Relaxed point defects in Te2BeCd (P-4m2)

Each is one defect in a periodic cell, named by the atoms that it adds and removes. Nearby atoms may have rearranged, and its site needn't be the most stable one. Unless it was free, the lattice is the bulk crystal's, which may come from another functional.

One interstitial H atom (Be12Cd12HTe24, charge +1), loosely relaxed in r2SCAN:
49
Lattice="-8.5219 4.261 0 -8.5219 -8.5219 0 4.261 0 12.5714" pbc="T T T"
Be -8.597 -6.42 1.206
Be -12.702 -2.156 1.204
Be -4.224 -2.152 1.312
Be -8.535 -2.149 1.306
Be -8.517 2.116 1.3
Be -4.247 2.116 1.297
Te -6.388 -6.532 2.446
Te -10.648 -6.408 2.593
Te -10.653 -2.131 2.593
Te -6.384 -2.122 2.621
Te -2.112 -2.122 2.606
Te -6.383 2.187 2.603
H -6.394 -4.983 3.099
Cd -10.683 -4.267 4.387
Cd -10.604 0.01 4.406
Cd -2.155 -0.001 4.44
Cd -6.385 0.074 4.433
Cd -14.93 -4.297 4.549
Cd -6.384 -3.637 4.951
Te -8.508 -0.007 6.243
Te -4.27 -0.022 6.248
Te -12.76 -4.267 6.255
Te -8.651 -4.266 6.317
Te -4.133 -4.284 6.319
Te -0.046 0.01 6.263
Cd -8.514 -6.421 8.109
Cd -4.276 -6.443 8.107
Cd -8.55 -2.099 8.109
Cd -4.217 -2.119 8.109
Cd 0.005 -2.14 8.064
Cd -4.262 2.109 8.062
Te -6.395 -6.412 9.91
Te -10.667 -2.135 9.922
Te -6.383 -2.141 9.884
Te -2.103 -2.132 9.917
Te -6.387 2.111 9.888
Te -2.139 2.108 9.896
Be -10.649 -4.284 11.174
Be -6.377 -4.268 11.173
Be -2.123 -4.264 11.198
Be -6.369 -0.015 11.187
Be -2.12 -0.013 11.209
Be 2.114 -0.032 11.187
Te -8.508 -4.29 12.502
Te -4.259 -4.263 12.525
Te -8.507 -0.006 12.524
Te -4.245 -0.016 12.547
Te -4.267 4.228 12.504
Te -0.001 -0.018 12.55

One interstitial H atom (Be12Cd12HTe24, charge -1), loosely relaxed in r2SCAN:
49
Lattice="-8.5219 4.261 0 -8.5219 -8.5219 0 4.261 0 12.5714" pbc="T T T"
H -15.05 -2.274 0.01
Te -12.783 -0.036 0.009
Te -4.305 -0.034 0.018
Te -8.599 4.173 0.012
Te -12.772 -4.227 0.062
Be -7.657 -6.486 0.863
Be -8.473 -2.173 1.349
Be -4.252 -2.173 1.331
Be -8.569 2.056 1.337
Be -12.635 -2.147 1.447
Be -4.354 2.114 1.4
Te -10.807 -6.385 2.634
Te -6.49 2.107 2.64
Te -10.533 -2.152 2.717
Te -6.37 -2.17 2.652
Te -2.158 -2.159 2.656
Te -6.179 -6.431 2.809
Cd -2.244 0.053 4.422
Cd -14.918 -4.355 4.544
Cd -10.791 -4.35 4.483
Cd -6.487 -4.251 4.53
Cd -10.671 -0.003 4.513
Cd -6.413 -0.023 4.461
Te -0.079 -0.058 6.223
Te -8.62 -4.372 6.297
Te -4.314 -4.281 6.282
Te -8.523 -0.051 6.294
Te -4.316 -0.052 6.301
Te -12.835 -4.351 6.393
Cd -8.605 -6.529 8.128
Cd -4.363 -6.415 8.087
Cd -8.483 -2.228 8.058
Cd -4.278 -2.171 8.118
Cd 0.032 -2.149 8.071
Cd -4.189 2.013 8.2
Te -10.67 -1.991 9.78
Te -6.41 -2.178 9.944
Te -2.109 -2.13 9.88
Te -6.411 2.104 9.946
Te -6.433 -6.418 9.953
Te -2.111 2.038 9.979
Be -2.118 -4.208 11.149
Be -6.414 -0.03 11.247
Be -2.132 -0.047 11.177
Be -6.401 -4.299 11.266
Be 2.077 -0.011 11.257
Be -10.718 -3.424 11.75
Te -4.208 -4.281 12.552
Te -4.274 -0.064 12.565

One interstitial H atom (Be12Cd12HTe24, atomic moments summing to 0.6 μB), loosely relaxed in r2SCAN:
49
Lattice="-8.5219 4.261 0 -8.5219 -8.5219 0 4.261 0 12.5714" pbc="T T T"
Be -12.737 -2.148 1.271
Be -8.503 -2.064 1.306
Be -4.231 -2.144 1.307
Be -8.514 2.071 1.304
Be -4.275 2.093 1.288
Be -8.503 -5.413 2.082
Te -6.324 -6.54 2.523
Te -10.69 -6.499 2.57
Te -10.652 -2.15 2.603
Te -2.124 -2.183 2.631
Te -6.35 -2.126 2.593
Te -6.383 2.066 2.623
H -8.486 -4.496 3.111
Cd -6.596 -4.332 4.321
Cd -10.618 -4.326 4.397
Cd -14.868 -4.316 4.467
Cd -10.761 -0.046 4.465
Cd -6.399 -0.043 4.484
Cd -2.125 -0.046 4.469
Te -4.412 -4.312 6.198
Te -8.585 -0.069 6.236
Te 0.028 -0.028 6.245
Te -12.741 -4.301 6.26
Te -8.563 -4.319 6.339
Te -4.263 -0.047 6.274
Cd -4.25 -6.403 8.044
Cd -4.285 -2.212 8.048
Cd -0.008 -2.186 8.033
Cd -8.457 -6.453 8.12
Cd -8.561 -2.166 8.105
Cd -4.247 2.1 8.073
Te -6.331 -6.429 9.939
Te -10.685 -2.151 9.936
Te -6.401 -2.16 9.898
Te -2.133 -2.168 9.87
Te -6.404 2.094 9.869
Te -2.111 2.094 9.891
Be -10.663 -4.314 11.213
Be -6.377 -4.286 11.219
Be -2.12 -4.272 11.219
Be 2.171 -0.059 11.213
Be -6.389 -0.022 11.181
Be -2.124 -0.036 11.177
Te -8.507 -4.302 12.523
Te -8.508 -0.013 12.529
Te -4.258 -0.006 12.518
Te 0.008 -0.041 12.512
Te -4.246 4.085 12.516
Te -4.244 -4.152 12.561
